Relaxed structures: Fm-3m PbS(100) on Fm-3m NdN(100)

4 cells of PbS(100) on 5 of NdN(100), with [01-1] along [01-3]; the film is strained by −3.2% and −3.2% in the plane and +1.1% along its normal. The learned potential PET-MAD placed the film on the substrate, for up to three pairs of terminations. DFT then relaxed up to 6 Å on each side of the interface, with the rest of the substrate held and the rest of the film rigid, and the same atoms of each slab alone.

The interface (45 N, 45 Nd, 32 Pb and 32 S atoms), relaxed in r2SCAN+rVV10:
154
Lattice="3.6376 7.2753 0 -7.2753 3.6376 0 0 0 60.48" pbc="T T F"
Nd 0.002 0.001 7.787
Nd -3.636 3.639 7.787
Nd 0.002 3.639 7.787
Nd -3.636 7.277 7.787
Nd 0.002 7.277 7.787
N -1.821 1.813 7.905
N -5.459 5.45 7.905
N -1.821 5.45 7.905
N 1.816 5.45 7.905
N -1.821 9.088 7.905
N -0.001 0.002 10.281
N -3.639 3.64 10.281
N -0.002 3.64 10.281
N -3.639 7.277 10.281
N -0.002 7.277 10.281
Nd -1.817 1.819 10.382
Nd -5.455 5.456 10.382
Nd -1.817 5.456 10.382
Nd 1.82 5.456 10.382
Nd -1.817 9.094 10.382
Nd 0 0 13.043
N -1.819 1.819 13.043
Nd -3.638 3.638 13.043
Nd 0 3.638 13.043
N -5.457 5.457 13.043
N -1.819 5.457 13.043
N 1.819 5.457 13.043
Nd -3.638 7.275 13.043
Nd 0 7.275 13.043
N -1.819 9.094 13.043
N 0 0 15.615
Nd -1.819 1.819 15.615
N -3.638 3.638 15.615
N 0 3.638 15.615
Nd -5.457 5.457 15.615
Nd -1.819 5.457 15.615
Nd 1.819 5.457 15.615
N -3.638 7.275 15.615
N 0 7.275 15.615
Nd -1.819 9.094 15.615
Nd 0 0 18.188
N -1.819 1.819 18.188
Nd -3.638 3.638 18.188
Nd 0 3.638 18.188
N -5.457 5.457 18.188
N -1.819 5.457 18.188
N 1.819 5.457 18.188
Nd -3.638 7.275 18.188
Nd 0 7.275 18.188
N -1.819 9.094 18.188
N 0 0 20.76
Nd -1.819 1.819 20.76
N -3.638 3.638 20.76
N 0 3.638 20.76
Nd -5.457 5.457 20.76
Nd -1.819 5.457 20.76
Nd 1.819 5.457 20.76
N -3.638 7.275 20.76
N 0 7.275 20.76
Nd -1.819 9.094 20.76
Nd 0 0 23.332
N -1.819 1.819 23.332
Nd -3.638 3.638 23.332
Nd 0 3.638 23.332
N -5.457 5.457 23.332
N -1.819 5.457 23.332
N 1.819 5.457 23.332
Nd -3.638 7.275 23.332
Nd 0 7.275 23.332
N -1.819 9.094 23.332
Nd -1.817 1.849 25.914
N -0.021 3.642 25.943
N -3.619 3.674 25.945
Nd -1.81 5.444 25.948
Nd 1.801 5.449 25.903
Nd -5.44 5.459 25.902
N 3.631 7.277 25.943
Nd -1.806 9.089 25.895
N -3.604 7.265 25.966
N 0.002 7.26 25.976
N -1.861 1.806 28.318
N 1.861 5.384 28.285
N -5.487 5.459 28.286
N -1.792 9.154 28.268
Nd -3.616 7.334 28.426
Nd 0.059 7.312 28.436
Nd 3.621 7.257 28.36
Nd 0.047 3.559 28.487
Nd -3.715 3.659 28.483
N -1.776 5.474 28.542
Pb -1.485 5.562 31.065
Pb -3.061 1.908 31.509
S -0.427 2.874 31.546
S -4.03 4.668 31.536
S 1.405 6.546 31.572
Pb -5.035 7.484 31.571
S -2.289 8.264 31.587
Pb -6.729 3.751 31.679
S -3.141 1.962 34.34
S -4.975 7.417 34.34
S -6.755 3.772 34.389
Pb -3.99 4.694 34.443
Pb 1.364 6.506 34.432
Pb -2.212 8.261 34.415
Pb -0.429 2.907 34.459
S -1.31 5.584 34.556
Pb -3.136 1.957 37.485
S -0.408 2.866 37.485
Pb -6.774 3.775 37.485
S -4.046 4.685 37.485
Pb -1.318 5.594 37.485
S 1.411 6.504 37.485
Pb -4.955 7.413 37.485
S -2.227 8.322 37.485
S -3.136 1.957 40.488
Pb -0.408 2.866 40.488
S -6.774 3.775 40.488
Pb -4.046 4.685 40.488
S -1.318 5.594 40.488
Pb 1.411 6.504 40.488
S -4.955 7.413 40.488
Pb -2.227 8.322 40.488
Pb -3.136 1.957 43.492
S -0.408 2.866 43.492
Pb -6.774 3.775 43.492
S -4.046 4.685 43.492
Pb -1.318 5.594 43.492
S 1.411 6.504 43.492
Pb -4.955 7.413 43.492
S -2.227 8.322 43.492
S -3.136 1.957 46.495
Pb -0.408 2.866 46.495
S -6.774 3.775 46.495
Pb -4.046 4.685 46.495
S -1.318 5.594 46.495
Pb 1.411 6.504 46.495
S -4.955 7.413 46.495
Pb -2.227 8.322 46.495
Pb -3.134 1.956 49.601
Pb -6.772 3.774 49.601
Pb -1.315 5.593 49.601
Pb -4.953 7.412 49.601
S -0.403 2.861 49.685
S -4.04 4.68 49.685
S 1.416 6.499 49.685
S -2.222 8.318 49.685
S -3.132 1.95 52.399
S -6.77 3.769 52.399
S -1.314 5.588 52.399
S -4.951 7.406 52.399
Pb -0.407 2.862 52.51
Pb -4.044 4.681 52.51
Pb 1.412 6.499 52.51
Pb -2.226 8.318 52.51

The strained slab of Fm-3m PbS(100) alone (32 Pb and 32 S atoms), relaxed in r2SCAN+rVV10:
64
Lattice="3.6376 7.2753 0 -7.2753 3.6376 0 0 0 34.56" pbc="T T F"
Pb -3.075 1.965 6.777
Pb -6.711 3.783 6.777
Pb -1.256 5.602 6.778
Pb -4.893 7.421 6.778
S -0.346 2.874 6.914
S -3.983 4.693 6.913
S 1.474 6.512 6.914
S -2.164 8.33 6.914
S -3.076 1.965 9.585
S -6.711 3.783 9.585
S -1.256 5.603 9.586
S -4.894 7.421 9.586
Pb -0.348 2.874 9.697
Pb -3.983 4.694 9.697
Pb 1.473 6.512 9.698
Pb -2.167 8.33 9.697
Pb -3.076 1.97 12.776
S -0.348 2.879 12.776
Pb -6.714 3.788 12.776
S -3.986 4.698 12.776
Pb -1.258 5.607 12.776
S 1.471 6.517 12.776
Pb -4.895 7.426 12.776
S -2.167 8.335 12.776
S -3.076 1.97 15.779
Pb -0.348 2.879 15.779
S -6.714 3.788 15.779
Pb -3.986 4.698 15.779
S -1.258 5.607 15.779
Pb 1.471 6.517 15.779
S -4.895 7.426 15.779
Pb -2.167 8.335 15.779
Pb -3.076 1.97 18.783
S -0.348 2.879 18.783
Pb -6.714 3.788 18.783
S -3.986 4.698 18.783
Pb -1.258 5.607 18.783
S 1.471 6.517 18.783
Pb -4.895 7.426 18.783
S -2.167 8.335 18.783
S -3.076 1.97 21.786
Pb -0.348 2.879 21.786
S -6.714 3.788 21.786
Pb -3.986 4.698 21.786
S -1.258 5.607 21.786
Pb 1.471 6.517 21.786
S -4.895 7.426 21.786
Pb -2.167 8.335 21.786
Pb -3.074 1.968 24.892
Pb -6.712 3.787 24.892
Pb -1.255 5.606 24.892
Pb -4.893 7.425 24.892
S -0.343 2.874 24.976
S -3.98 4.693 24.976
S 1.476 6.512 24.976
S -2.162 8.331 24.976
S -3.072 1.963 27.69
S -6.71 3.782 27.69
S -1.254 5.6 27.69
S -4.891 7.419 27.69
Pb -0.347 2.875 27.801
Pb -3.984 4.694 27.801
Pb 1.472 6.512 27.801
Pb -2.165 8.331 27.801
